Relaxed point defects in Ba3Sc4O9 (R-3m)

Each is one defect in a periodic cell, named by the atoms that it adds and removes. Nearby atoms may have rearranged, and its site needn't be the most stable one. Unless it was free, the lattice is the bulk crystal's, which may come from another functional.

One interstitial Na atom (Ba12NaO36Sc16, charge +1), relaxed in r2SCAN:
65
Lattice="-5.789 -3.3423 7.9385 0 6.6846 7.9385 -5.789 3.3423 -7.9385" pbc="T T T"
Sc -5.83 3.372 -4.144
O -5.937 1.708 -2.641
O -4.368 4.032 -2.576
O -7.178 4.218 -2.573
Ba -8.722 1.716 -2.08
Ba -2.896 1.712 -2.091
Ba -5.809 6.66 -2.141
Sc -5.824 3.332 -1.162
O -8.641 0.023 -0.002
O -2.942 0.004 -0.011
Ba -0.029 0.04 0.022
O -5.784 5.05 0.003
Ba -2.903 5.036 0.013
O -4.448 2.435 0.083
O -7.242 2.508 0.095
O -1.498 2.513 0.054
Sc -5.801 6.791 1.145
Sc -8.741 1.692 1.265
Sc -2.935 1.684 1.253
Na -5.932 1.187 1.392
Ba -5.78 3.71 2.208
O -8.521 3.307 2.649
O -2.865 3.348 2.605
O -4.412 5.919 2.566
O -7.242 6.02 2.574
O -5.716 8.372 2.59
O -1.595 0.812 2.675
O -10.201 1.038 2.69
O -7.448 0.704 2.797
O -4.366 0.987 2.791
Sc -8.694 5.037 3.745
Sc -2.882 5.062 3.746
Sc -5.821 -0.033 3.915
Sc -5.8 6.75 4.039
Sc -8.73 1.666 4.227
Sc -2.927 1.677 4.223
O -7.194 5.674 5.209
O -4.239 5.937 5.222
O -8.861 3.411 5.313
O -3.003 3.419 5.295
O -1.431 5.732 5.287
O -9.995 5.976 5.277
O -5.909 -1.618 5.372
O -4.368 0.735 5.419
O -7.183 0.891 5.423
Ba -5.802 3.209 5.804
Sc -8.731 5.022 6.693
Sc -2.86 5.009 6.692
Sc -5.822 -0.001 6.816
Ba -5.774 6.4 7.265
O -10.166 4.247 7.888
O -7.248 4.171 7.883
O -4.357 4.177 7.886
O -1.463 4.206 7.903
O -4.375 -0.836 8.006
O -5.813 1.676 7.988
Ba -2.92 1.684 7.968
Sc -5.797 3.376 9.146
Ba -8.661 5.035 10.028
Ba -2.95 5.05 10.038
Ba -5.845 0.036 10.102
O -4.44 2.469 10.538
O -7.24 2.664 10.554
O -5.684 4.992 10.61
Sc -5.784 3.365 12.106

One interstitial Na atom (Ba12NaO36Sc16, charge -1), loosely relaxed in r2SCAN:
65
Lattice="-5.789 -3.3423 7.9385 0 6.6846 7.9385 -5.789 3.3423 -7.9385" pbc="T T T"
Ba -5.792 3.356 -7.881
Sc -5.78 3.38 -4.135
O -5.812 1.708 -2.622
O -7.203 4.12 -2.576
O -4.364 4.101 -2.583
Ba -5.795 6.643 -2.152
Ba -8.707 1.695 -2.091
Ba -2.875 1.674 -2.068
Sc -5.79 3.317 -1.149
O -5.789 5.052 -0.051
O -10.131 2.484 0.048
O -7.203 2.442 0.067
O -4.39 2.441 0.089
O -1.449 2.505 0.073
Sc -8.691 1.649 1.24
Sc -5.777 6.768 1.152
Sc -2.885 1.658 1.255
Na -5.8 1.348 1.505
Ba -5.751 3.854 2.286
O -8.542 3.316 2.602
O -3.033 3.302 2.642
O -7.208 6.008 2.599
O -4.346 6.026 2.598
O -5.783 8.389 2.581
O -7.451 0.605 2.678
O -4.15 0.645 2.717
O -10.138 0.984 2.667
O -1.444 0.964 2.67
Sc -8.693 5.036 3.732
Sc -2.883 5.045 3.756
Sc -5.795 0.013 3.891
Sc -5.775 6.764 4.084
Sc -2.919 1.647 4.192
Sc -8.625 1.656 4.169
O -8.764 3.408 5.283
O -2.861 3.4 5.31
O -7.251 5.79 5.256
O -4.296 5.837 5.299
O -1.493 5.837 5.277
O -10.052 5.872 5.254
O -5.804 -1.632 5.355
O -7.243 0.751 5.446
O -4.347 0.777 5.43
Ba -5.78 3.282 5.628
Sc -8.722 5.002 6.676
Sc -2.854 5.003 6.703
Sc -5.795 -0.01 6.775
Ba -5.793 6.395 7.37
Ba -8.649 1.666 7.858
O -5.78 1.658 7.945
Ba -2.915 1.663 7.896
O -7.24 4.132 7.857
O -10.152 4.209 7.863
O -4.318 4.156 7.912
O -1.431 4.195 7.89
O -8.68 6.677 7.892
O -2.871 6.674 7.935
Sc -5.785 3.332 9.107
Ba -8.634 5 10.005
Ba -2.946 5.009 10.034
Ba -5.787 0.002 10.067
O -7.18 2.495 10.528
O -4.385 2.496 10.511
O -5.795 4.919 10.574
Sc -5.789 3.362 12.076

One interstitial Na atom (Ba12NaO36Sc16, atomic moments summing to 0.5 μB), relaxed in r2SCAN:
65
Lattice="-5.789 -3.3423 7.9385 0 6.6846 7.9385 -5.789 3.3423 -7.9385" pbc="T T T"
Sc -5.784 3.38 -4.151
O -5.802 1.693 -2.629
O -7.203 4.111 -2.584
O -4.368 4.097 -2.592
Ba -5.787 6.648 -2.162
Ba -8.706 1.701 -2.096
Ba -2.866 1.7 -2.097
Sc -5.788 3.322 -1.168
O -10.122 2.49 0.049
O -5.782 5.064 -0.046
O -7.182 2.458 0.086
O -4.395 2.452 0.084
O -1.454 2.499 0.063
Sc -5.784 6.796 1.138
Sc -8.686 1.656 1.245
Sc -2.889 1.657 1.249
Na -5.795 1.277 1.472
Ba -5.773 3.786 2.236
O -8.561 3.308 2.612
O -3.013 3.306 2.629
O -7.205 5.985 2.578
O -4.365 5.985 2.581
O -5.78 8.377 2.581
O -7.434 0.642 2.71
O -4.159 0.667 2.722
O -10.131 0.971 2.662
O -1.452 0.958 2.664
Sc -8.689 5.027 3.736
Sc -2.88 5.033 3.745
Sc -5.793 0.013 3.9
Sc -5.785 6.752 4.057
Sc -8.643 1.657 4.186
Sc -2.921 1.653 4.194
O -7.243 5.774 5.229
O -4.316 5.796 5.242
O -8.766 3.399 5.299
O -2.836 3.397 5.307
O -1.505 5.848 5.273
O -10.05 5.873 5.266
O -5.796 -1.624 5.364
O -7.232 0.768 5.45
O -4.352 0.778 5.437
Ba -5.785 3.207 5.763
Sc -8.722 5.002 6.679
Sc -2.853 5.002 6.689
Sc -5.791 -0.016 6.792
Ba -5.792 6.404 7.329
Ba -8.663 1.67 7.901
Ba -2.908 1.667 7.914
O -10.15 4.227 7.88
O -7.244 4.153 7.882
O -4.327 4.167 7.901
O -1.429 4.218 7.886
O -8.66 6.686 7.895
O -2.901 6.687 7.906
Ba -5.787 -3.31 7.958
O -5.784 1.662 7.966
Sc -5.785 3.35 9.133
Ba -8.623 5.014 10.019
Ba -2.953 5.018 10.027
Ba -5.785 0.007 10.079
O -7.187 2.514 10.532
O -4.386 2.509 10.525
O -5.783 4.933 10.599
Sc -5.786 3.362 12.092
